Relaxed structures from a DFT study of the etch step (*Si)3Si• + CCl4(g) → (*Si)3SiCl + CCl3(g) (the dangling bond taking Cl from CCl4) on Si(111), with one F on each top Si atom

They can include metastable forms and reference structures, such as a clean host or a free molecule. Learned potentials proposed many of the starting structures, and made any amorphous part.

A slab (CCl4F8H9Si54, net moment 1 μB), relaxed in r2SCAN+rVV10 with the first 27 atoms held:
76
Lattice="11.531 0 0 -5.7655 9.9861 0 0 0 27.5" pbc="T T F"
H 1.922 1.11 6
H 5.765 1.11 6
H 9.609 1.11 6
H 0 4.438 6
H 3.844 4.438 6
H 7.687 4.438 6
H -1.922 7.767 6
H 1.922 7.767 6
H 5.766 7.767 6
Si 1.922 1.11 7.495
Si 5.765 1.11 7.495
Si 9.609 1.11 7.495
Si 0 4.438 7.495
Si 3.844 4.438 7.495
Si 7.687 4.438 7.495
Si -1.922 7.767 7.495
Si 1.922 7.767 7.495
Si 5.766 7.767 7.495
Si 0 0 8.28
Si 3.844 0 8.28
Si 7.687 0 8.28
Si -1.922 3.329 8.28
Si 1.922 3.329 8.28
Si 5.766 3.329 8.28
Si -3.844 6.657 8.28
Si 0 6.657 8.28
Si 3.844 6.657 8.28
Si -0.001 0.001 10.627
Si 3.849 0.003 10.622
Si 7.689 0 10.627
Si -1.922 3.327 10.627
Si 1.93 3.328 10.637
Si 5.762 3.335 10.637
Si 0.001 6.651 10.622
Si 3.84 6.651 10.637
Si 7.682 6.66 10.621
Si 0.003 2.219 11.411
Si 3.85 2.211 11.435
Si 7.686 2.22 11.411
Si 1.914 5.546 11.434
Si -1.928 5.55 11.395
Si 5.77 5.556 11.434
Si -3.837 8.881 11.395
Si 0.002 8.869 11.395
Si 3.844 8.873 11.411
Si -1.938 5.551 13.744
Si -3.831 8.889 13.743
Si 0.006 8.86 13.744
Si 0.002 2.216 13.766
Si 3.857 2.222 13.801
Si 7.69 2.221 13.767
Si 1.918 5.535 13.8
Si 5.758 5.557 13.8
Si 3.841 8.876 13.767
Si 1.927 1.113 14.532
Si 5.784 1.082 14.516
Si 9.611 1.108 14.525
Si -0.031 4.435 14.516
Si 3.845 4.438 14.498
Si 7.684 4.438 14.533
Si -1.921 7.766 14.509
Si 1.925 7.761 14.533
Si 5.781 7.795 14.516
F 5.843 0.995 16.122
F 1.907 1.09 16.137
F 9.611 1.108 16.129
F -0.134 4.427 16.121
F 7.714 4.432 16.137
F -1.92 7.766 16.113
F 1.915 7.79 16.137
F 5.828 7.889 16.121
Cl 4.715 3.012 17.777
Cl 2.177 4.398 17.777
Cl 4.646 5.903 17.778
C 3.846 4.437 18.377
Cl 3.845 4.436 20.141

A slab (CCl4F8H9Si54, net moment 1 μB), relaxed in r2SCAN+rVV10 with the first 27 atoms held:
76
Lattice="11.531 0 0 -5.7655 9.9861 0 0 0 27.5" pbc="T T F"
H 1.922 1.11 6
H 5.765 1.11 6
H 9.609 1.11 6
H 0 4.438 6
H 3.844 4.438 6
H 7.687 4.438 6
H -1.922 7.767 6
H 1.922 7.767 6
H 5.766 7.767 6
Si 1.922 1.11 7.495
Si 5.765 1.11 7.495
Si 9.609 1.11 7.495
Si 0 4.438 7.495
Si 3.844 4.438 7.495
Si 7.687 4.438 7.495
Si -1.922 7.767 7.495
Si 1.922 7.767 7.495
Si 5.766 7.767 7.495
Si 0 0 8.28
Si 3.844 0 8.28
Si 7.687 0 8.28
Si -1.922 3.329 8.28
Si 1.922 3.329 8.28
Si 5.766 3.329 8.28
Si -3.844 6.657 8.28
Si 0 6.657 8.28
Si 3.844 6.657 8.28
Si -0.001 0 10.628
Si 3.845 0 10.622
Si 7.689 0.001 10.629
Si -1.922 3.327 10.629
Si 1.924 3.332 10.633
Si 5.763 3.33 10.632
Si -3.843 6.656 10.622
Si 0.001 6.657 10.626
Si 3.842 6.654 10.633
Si 0.002 2.219 11.414
Si 3.844 2.213 11.418
Si 7.687 2.219 11.416
Si -1.921 5.548 11.407
Si 1.916 5.551 11.429
Si 5.77 5.551 11.417
Si -3.84 8.874 11.399
Si 0 8.876 11.407
Si 3.845 8.874 11.414
Si -3.837 8.872 13.749
Si 0.001 2.218 13.771
Si 3.844 2.225 13.777
Si 7.687 2.219 13.773
Si -1.923 5.546 13.76
Si 1.924 5.546 13.793
Si 5.76 5.544 13.776
Si 0.001 8.878 13.76
Si 3.845 8.876 13.771
Si 1.924 1.1 14.515
Si 5.764 1.109 14.528
Si 9.611 1.108 14.529
Si -0.006 4.436 14.531
Si 3.846 4.437 14.491
Si 7.687 4.439 14.528
Si -1.917 7.764 14.517
Si 1.921 7.772 14.531
Si 5.775 7.769 14.515
F 1.92 1.062 16.124
F 5.762 1.104 16.133
F 9.614 1.107 16.133
F -0.046 4.432 16.135
F 7.691 4.444 16.133
F -1.92 7.765 16.122
F 1.905 7.808 16.135
F 5.806 7.79 16.124
Cl 2.799 3.355 17.724
Cl 4.271 5.865 17.735
C 3.086 4.869 18.614
Cl 1.571 5.757 18.764
Cl 3.727 4.485 20.216
